Relaxed structures from a DFT study of the aqueous equilibrium [Ga(H2O)6]³⁺ + C5HF6O2⁻ ⇌ [Ga(C5HF6O2)(H2O)4]²⁺ + 2 H2O; ligand, in any protonation state: hexafluoroacetylacetonate

They can include metastable forms and fragments. Learned potentials proposed many of the starting structures.

A dissolved species (5 C, 6 F, 1 Ga, 9 H and 6 O atoms, charge +2, singlet), relaxed in B3LYP-D4 in a continuum of water:
27
pbc="F F F"
Ga 0.209 -1.212 0.109
F 1.596 3.903 0.177
C 2.024 2.639 0.262
F 2.951 2.448 -0.691
F 2.624 2.482 1.453
C 0.888 1.607 0.106
O 1.299 0.413 0.216
C -0.415 2.043 -0.132
C -1.459 1.129 -0.299
C -2.886 1.643 -0.59
F -2.971 2.977 -0.578
F -3.289 1.21 -1.797
F -3.743 1.161 0.323
O -1.395 -0.132 -0.252
H -0.62 3.108 -0.2
O -0.152 -1.103 2.084
O 1.821 -2.328 0.503
O 0.602 -1.347 -1.857
O -0.954 -2.827 0.03
H -0.309 -1.942 2.552
H 0.493 -0.6 2.612
H 2.163 -2.889 -0.216
H 1.79 -2.88 1.305
H 0.674 -2.241 -2.238
H 1.374 -0.843 -2.174
H -1.785 -2.756 -0.474
H -0.53 -3.663 -0.234

A dissolved species (5 C, 6 F, 1 Ga, 11 H and 7 O atoms, charge +2, singlet), relaxed in B3LYP-D4 in a continuum of water:
30
pbc="F F F"
Ga 1.196 0.266 1.038
F -3.753 -1.008 0.598
C -2.514 -0.877 1.085
F -2.287 -1.907 1.917
F -2.497 0.25 1.839
C -1.417 -0.804 0
O -0.233 -0.904 0.476
C -1.81 -0.681 -1.314
C -0.924 -0.644 -2.435
C -1.635 -0.646 -3.825
F -2.278 -1.814 -4.026
F -2.548 0.339 -3.914
F -0.76 -0.485 -4.82
O 0.308 -0.641 -2.464
H -2.878 -0.659 -1.524
O 2.179 -1.315 1.783
O 2.084 -0.017 -0.693
O 2.695 1.472 1.663
O 0.21 1.897 0.375
O 0.379 0.515 2.851
H 3.019 -1.545 1.347
H 2.346 -1.318 2.742
H 2.614 0.719 -1.044
H 1.408 -0.279 -1.393
H 2.813 2.301 1.164
H 3.576 1.065 1.741
H 0.562 2.314 -0.432
H 0.068 2.611 1.022
H 0.67 1.299 3.35
H -0.594 0.496 2.892

A dissolved species (5 C, 6 F, 1 Ga, 9 H and 6 O atoms, charge +2, singlet), relaxed in B3LYP-D4 in a continuum of water:
27
pbc="F F F"
Ga 1.123 0.504 0.093
F -0.301 -3.913 0.217
C -1.063 -3.063 0.927
F -2.336 -3.452 0.811
F -0.708 -3.174 2.216
C -0.827 -1.618 0.436
O 0.358 -1.225 0.631
C -1.874 -0.91 -0.158
C -1.687 0.394 -0.618
C -2.866 1.156 -1.257
F -3.104 2.29 -0.577
F -3.996 0.442 -1.28
F -2.561 1.495 -2.521
O -0.624 1.083 -0.582
H -2.849 -1.379 -0.26
O 2.878 -0.158 0.76
O 1.563 -0.249 -1.719
O 1.921 2.248 -0.474
O 0.692 1.296 1.889
H 2.865 -0.834 1.461
H 3.526 0.518 1.029
H 1.126 0.178 -2.478
H 2.506 -0.334 -1.946
H 2.206 2.863 0.226
H 2.634 2.22 -1.137
H -0.03 1.95 1.907
H 1.428 1.674 2.404

A dissolved species (5 C, 6 F, 1 Ga, 9 H and 6 O atoms, charge +2, singlet), relaxed in B3LYP-D4 in a continuum of water:
27
pbc="F F F"
Ga -0.974 0.652 0.375
F 0.196 -1.108 -3.748
C 0.508 -1.891 -2.703
F 1.67 -2.495 -2.968
F -0.441 -2.838 -2.605
C 0.545 -1.056 -1.405
O -0.556 -0.475 -1.171
C 1.711 -1.018 -0.641
C 1.765 -0.292 0.552
C 3.065 -0.294 1.386
F 4.079 -0.905 0.765
F 2.854 -0.923 2.556
F 3.441 0.964 1.66
O 0.844 0.392 1.083
H 2.587 -1.568 -0.973
O -1.341 1.811 1.952
O -0.364 2.281 -0.631
O -1.618 -0.972 1.375
O -2.821 0.927 -0.344
H -0.872 1.602 2.78
H -2.277 1.95 2.183
H -0.729 3.14 -0.353
H -0.427 2.247 -1.602
H -1.939 -1.713 0.831
H -2.281 -0.826 2.074
H -3.064 1.831 -0.613
H -3.562 0.579 0.185

A dissolved species with 12 outer waters (5 C, 6 F, 1 Ga, 33 H and 18 O atoms, charge +2, singlet), relaxed in B3LYP-D4 in a continuum of water:
63
pbc="F F F"
Ga -1.409 -0.006 0.566
F -3.631 -4.022 -0.125
C -4.43 -3.049 0.344
F -5.625 -3.177 -0.244
F -4.595 -3.259 1.662
C -3.778 -1.669 0.108
O -2.637 -1.577 0.636
C -4.469 -0.699 -0.624
C -3.917 0.567 -0.838
C -4.71 1.613 -1.652
F -4.97 2.692 -0.893
F -5.875 1.146 -2.116
F -3.979 2.022 -2.703
O -2.803 1.005 -0.441
H -5.45 -0.93 -1.027
O -0.063 -1.09 1.548
O -0.721 -0.653 -1.19
O -0.293 1.652 0.481
O -2.2 0.661 2.283
H 0.015 -0.817 2.498
H 0.855 -1.006 1.165
H -0.192 0.064 -1.644
H -0.117 -1.452 -1.149
H 0.44 1.66 1.152
H 0.146 1.741 -0.418
H -2.413 1.64 2.203
H -1.561 0.584 3.035
O 2.413 -0.821 0.585
H 3.165 -1.199 1.112
H 2.793 -0.308 -0.174
O 3.286 0.628 -1.536
H 3.648 0.081 -2.288
H 3.949 1.312 -1.359
O -2.58 3.234 1.848
H -2.41 3.823 2.6
H -1.804 3.333 1.27
O 3.636 0.153 4.144
H 3.146 -0.198 4.905
H 2.972 0.651 3.629
O 1.835 1.439 2.177
H 2.163 0.697 1.615
H 2.436 2.183 2.014
O 4.285 -1.777 2.281
H 5.217 -1.672 2.032
H 4.133 -1.118 3.002
O 2.114 -2.749 -3.669
H 1.72 -2.724 -2.764
H 1.397 -2.48 -4.263
O 4.106 -0.889 -3.595
H 4.931 -1.371 -3.429
H 3.405 -1.588 -3.659
O 0.726 1.433 -1.927
H 0.573 2.042 -2.69
H 1.691 1.218 -1.883
O 1.084 -2.6 -1.107
H 0.841 -3.436 -0.681
H 1.685 -2.139 -0.477
O -0.062 0.249 3.878
H 0.108 0.017 4.804
H 0.666 0.835 3.587
O 0.148 3.103 -4.004
H 0.287 4.041 -3.793
H 0.677 2.954 -4.804
